Relaxed structures from a DFT study of these cases:
- solid Ga(C7H13N)(N3)H2 (C7H13N has SMILES C1CN2CCC1CC2); molecular crystal, 8 formula units per primitive cell, an ordered model of a disordered crystal
- gaseous Ga(C7H13N)(N3)H2 (C7H13N has SMILES C1CN2CCC1CC2); 8 formula units per primitive cell, an ordered model of a disordered crystal

They can include metastable forms, forms that only their symmetry keeps from distorting, and reference structures, such as a clean host or a free molecule. Many lattices were held, and may come from another functional.

The crystal (Ga(C7H13N)(N3)H2), relaxed in rev-vdW-DF2 with the lattice free:
{"group": "P2_1/c", "cell": {"a": 7.041, "b": 22.428, "c": 13.069, "beta": 110.11}, "sites": [["C", "4e", 0.0204, 0.6085, 0.7249], ["C", "4e", 0.0516, 0.0285, 0.6676], ["C", "4e", 0.1246, 0.5458, 0.9371], ["C", "4e", 0.1726, 0.6343, 0.8314], ["C", "4e", 0.2005, 0.5135, 0.7458], ["C", "4e", 0.2319, 0.6933, 0.2573], ["C", "4e", 0.28, 0.5824, 0.9053], ["C", "4e", 0.311, 0.6653, 0.1724], ["C", "4e", 0.353, 0.1421, 0.1869], ["C", "4e", 0.3736, 0.542, 0.8407], ["C", "4e", 0.4151, 0.7086, 0.3598], ["C", "4e", 0.4153, 0.2418, 0.2656], ["C", "4e", 0.427, 0.7131, 0.1335], ["C", "4e", 0.4573, 0.6146, 0.2274], ["Ga", "4e", 0.1529, 0.2377, 0.0378], ["Ga", "4e", 0.21, 0.0091, 0.9101], ["H", "4e", 0.0322, 0.728, 0.4245], ["H", "4e", 0.0668, 0.5713, 0.9922], ["H", "4e", 0.069, 0.6169, 0.6546], ["H", "4e", 0.0861, 0.5194, 0.1694], ["H", "4e", 0.0944, 0.6627, 0.8733], ["H", "4e", 0.1311, 0.662, 0.2789], ["H", "4e", 0.1315, 0.1279, 0.7933], ["H", "4e", 0.1429, 0.7338, 0.2234], ["H", "4e", 0.1608, 0.0482, 0.9966], ["H", "4e", 0.1797, 0.2153, 0.9304], ["H", "4e", 0.1829, 0.0341, 0.2607], ["H", "4e", 0.1844, 0.6479, 0.1031], ["H", "4e", 0.1906, 0.0536, 0.6756], ["H", "4e", 0.1943, 0.5598, 0.393], ["H", "4e", 0.1974, 0.5052, 0.9808], ["H", "4e", 0.223, 0.1423, 0.2156], ["H", "4e", 0.2263, 0.5176, 0.6676], ["H", "4e", 0.2651, 0.2448, 0.2741], ["H", "4e", 0.285, 0.662, 0.812], ["H", "4e", 0.3086, 0.1176, 0.1091], ["H", "4e", 0.324, 0.7477, 0.0854], ["H", "4e", 0.3835, 0.5829, 0.2664], ["H", "4e", 0.3986, 0.5994, 0.9787], ["H", "4e", 0.4039, 0.7463, 0.8904], ["H", "4e", 0.4309, 0.6771, 0.4269], ["H", "4e", 0.4599, 0.2129, 0.751], ["H", "4e", 0.4658, 0.5067, 0.8937], ["H", "4e", 0.4744, 0.5683, 0.8096], ["H", "4e", 0.4976, 0.0899, 0.3334], ["H", "4e", 0.4985, 0.1925, 0.4195], ["N", "4e", 0.0018, 0.5424, 0.7337], ["N", "4e", 0.2017, 0.1081, 0.4155], ["N", "4e", 0.2147, 0.1431, 0.4834], ["N", "4e", 0.2308, 0.1769, 0.5579], ["N", "4e", 0.3924, 0.2058, 0.1653], ["N", "4e", 0.4089, 0.6333, 0.6061], ["N", "4e", 0.4598, 0.0355, 0.8876], ["N", "4e", 0.4799, 0.5863, 0.6086]]}

A free molecule (7 C, 1 Ga, 15 H and 4 N atoms), relaxed in rev-vdW-DF2:
27
pbc="F F F"
H -1.719 -0.928 1.952
H -1.333 -2.229 0.812
H 1.104 -2.866 0.36
H 2.361 -1.681 0.755
H 1.843 0.269 2.334
H 0.144 0.713 2.576
H 0.52 -1.815 2.524
H -1.73 -0.639 -0.891
H -1.693 0.71 0.262
H 0.391 -1.643 -1.521
H 1.895 -0.713 -1.345
H 0.344 1.967 0.58
H 1.884 1.183 0.164
H -0.823 0.377 -3.227
H 1.441 1.862 -2.498
N -3.499 2.695 -1.606
N -2.342 2.684 -1.6
N -1.126 2.74 -1.548
C -1.044 -1.214 1.131
C 1.297 -1.79 0.489
C 0.845 0.238 1.87
C 0.416 -1.214 1.609
C -1.176 -0.213 -0.042
C 0.98 -1.029 -0.822
C 0.859 0.997 0.521
N 0.174 0.195 -0.538
Ga -0.014 1.344 -2.301

A free molecule (7 C, 1 Ga, 15 H and 4 N atoms), relaxed in rev-vdW-DF2:
27
pbc="F F F"
H 1.078 -2.896 -0.12
H 2.387 -1.774 0.293
H 2.058 -0.041 2.154
H 0.398 0.381 2.608
H -1.545 -1.161 1.97
H -1.293 -2.304 0.639
H 0.723 -2.125 2.205
H 1.733 -0.554 -1.617
H 0.198 -1.442 -1.749
H 1.916 1.131 0.116
H 0.444 1.877 0.775
H -1.828 -0.499 -0.792
H -1.643 0.686 0.517
H -1.148 0.795 -3.051
H 1.226 2.138 -2.402
N -3.545 2.886 -0.777
N -2.4 2.883 -0.949
N -1.19 2.941 -1.077
C 1.301 -1.845 0.122
C 1.021 -0.006 1.786
C -0.956 -1.341 1.057
C 0.543 -1.411 1.387
C 0.868 -0.925 -1.045
C 0.926 0.916 0.547
C -1.182 -0.193 0.044
N 0.122 0.261 -0.531
Ga -0.214 1.624 -2.109
